Relaxed crystal structures

Cs2Ag2ZrSe4 (C222), relaxed in HSEsol:
{"group": "C222", "cell": {"a": 6.251, "b": 14.313, "c": 6.235}, "sites": [["Cs", "4k", 0.25, 0.25, 0.2663], ["Ag", "2a", 0, 0, 0], ["Ag", "2c", 0.5, 0, 0.5], ["Zr", "2b", 0, 0.5, 0], ["Se", "8l", 0.2321, 0.3962, 0.7688]]}

CsAu3Se2 (P-3m1), relaxed in HSEsol:
{"group": "P-3m1", "cell": {"a": 6.296, "c": 5.363}, "sites": [["Cs", "1b", 0, 0, 0.5], ["Au", "3e", 0.5, 0, 0], ["Se", "2d", "1/3", "2/3", 0.3008]]}

Cs2Pd3Se4 (Fmmm), relaxed in HSEsol:
{"group": "Fmmm", "cell": {"a": 6.473, "b": 11.004, "c": 14.403}, "sites": [["Cs", "8i", 0, 0, 0.1553], ["Pd", "4b", 0, 0, 0.5], ["Pd", "8e", 0.25, 0.25, 0], ["Se", "16m", 0, 0.3321, 0.1105]]}

CsPd2AuSe4 (Cmmm), relaxed in HSEsol:
{"group": "Cmmm", "cell": {"a": 6.135, "b": 11.498, "c": 6.934}, "sites": [["Cs", "2d", 0, 0, 0.5], ["Au", "2b", 0.5, 0, 0], ["Pd", "4e", 0.25, 0.25, 0], ["Se", "8n", 0, 0.3373, 0.231]]}

CsPd2AuSe4 (C2/m), relaxed in HSEsol:
{"group": "C2/m", "cell": {"a": 11.675, "b": 6.174, "c": 6.728, "beta": 102.63}, "sites": [["Cs", "2c", 0, 0, 0.5], ["Au", "2b", 0, 0.5, 0], ["Pd", "4e", 0.25, 0.25, 0], ["Se", "4i", 0.3679, 0, 0.2409], ["Se", "4i", 0.692, 0, 0.2406]]}

Cs2Pt3Se4 (Fmmm), relaxed in HSEsol:
{"group": "Fmmm", "cell": {"a": 6.603, "b": 11.276, "c": 13.948}, "sites": [["Cs", "8i", 0, 0, 0.148], ["Pt", "4b", 0, 0, 0.5], ["Pt", "8e", 0.25, 0.25, 0], ["Se", "16m", 0, 0.3323, 0.1112]]}

Cs2HgPt2Se4 (Fmmm), relaxed in HSEsol:
{"group": "Fmmm", "cell": {"a": 6.748, "b": 11.345, "c": 14.452}, "sites": [["Cs", "8i", 0, 0, 0.1582], ["Hg", "4b", 0, 0, 0.5], ["Pt", "8e", 0.25, 0.25, 0], ["Se", "16m", 0, 0.3101, 0.114]]}

Cs2MgPt2Se4 (Fmmm), relaxed in HSEsol:
{"group": "Fmmm", "cell": {"a": 6.726, "b": 10.731, "c": 14.93}, "sites": [["Cs", "8i", 0, 0, 0.1655], ["Mg", "4b", 0, 0, 0.5], ["Pt", "8e", 0.25, 0.25, 0], ["Se", "16m", 0, 0.315, 0.1105]]}

CsInSn2Se6 (P1), relaxed in HSEsol:
{"group": "P1", "cell": {"a": 6.98, "b": 6.901, "c": 6.994, "alpha": 99.17, "beta": 100.67, "gamma": 101.01}, "sites": [["Cs", "1a", 0, 0, 0], ["In", "1a", 0.1864, 0.4694, 0.6058], ["Sn", "1a", 0.6016, 0.1976, 0.4688], ["Sn", "1a", 0.4536, 0.6199, 0.1826], ["Se", "1a", 0.4321, 0.7562, 0.8697], ["Se", "1a", 0.8659, 0.4291, 0.7446], ["Se", "1a", 0.7372, 0.8794, 0.4267], ["Se", "1a", 0.5669, 0.2905, 0.1289], ["Se", "1a", 0.1155, 0.5661, 0.2631], ["Se", "1a", 0.269, 0.1198, 0.5588]]}

CsTlSn2Se6 (P1), relaxed in HSEsol:
{"group": "P1", "cell": {"a": 7.012, "b": 6.896, "c": 7.031, "alpha": 98.7, "beta": 100.83, "gamma": 101.34}, "sites": [["Cs", "1a", 0, 0, 0], ["Tl", "1a", 0.1834, 0.4698, 0.6073], ["Sn", "1a", 0.5969, 0.1962, 0.4707], ["Sn", "1a", 0.4527, 0.6226, 0.1839], ["Se", "1a", 0.4341, 0.7632, 0.874], ["Se", "1a", 0.8567, 0.4268, 0.7486], ["Se", "1a", 0.7347, 0.8807, 0.4292], ["Se", "1a", 0.5686, 0.2955, 0.1344], ["Se", "1a", 0.1122, 0.5632, 0.2548], ["Se", "1a", 0.2625, 0.1104, 0.5526]]}

CsAgWSe4 (I-4), relaxed in HSEsol:
{"group": "I-4", "cell": {"a": 8.508, "c": 5.883}, "sites": [["Cs", "2a", 0, 0, 0], ["W", "2c", 0, 0.5, 0.25], ["Ag", "2d", 0, 0.5, 0.75], ["Se", "8g", 0.2018, 0.3877, 0.0383]]}

CsTlSn2Se6 (P1), relaxed in HSEsol:
{"group": "P1", "cell": {"a": 7.911, "b": 7.178, "c": 7.025, "alpha": 110.39, "beta": 65.91, "gamma": 82.24}, "sites": [["Cs", "1a", 0.49, 0.338, 0.639], ["Tl", "1a", 0.8029, 0.7162, 0.0877], ["Sn", "1a", 0.1847, 1.0628, 0.0855], ["Sn", "1a", 1.0311, 0.0404, 0.6507], ["Se", "1a", 0.8887, 0.278, 0.1068], ["Se", "1a", 0.3368, 0.846, 0.6254], ["Se", "1a", 1.1532, 0.7632, 0.1922], ["Se", "1a", 0.0352, 0.345, 0.5532], ["Se", "1a", 0.4896, 1.1536, 0.0786], ["Se", "1a", 0.7364, -0.0919, 0.6982]]}

CsTlSn2Se6 (P-31m), relaxed in HSEsol:
{"group": "P-31m", "cell": {"a": 6.707, "c": 8.754}, "sites": [["Cs", "1b", 0, 0, 0.5], ["Tl", "1a", 0, 0, 0], ["Sn", "2c", "1/3", "2/3", 0], ["Se", "6k", 0.3488, 0, 0.1771]]}
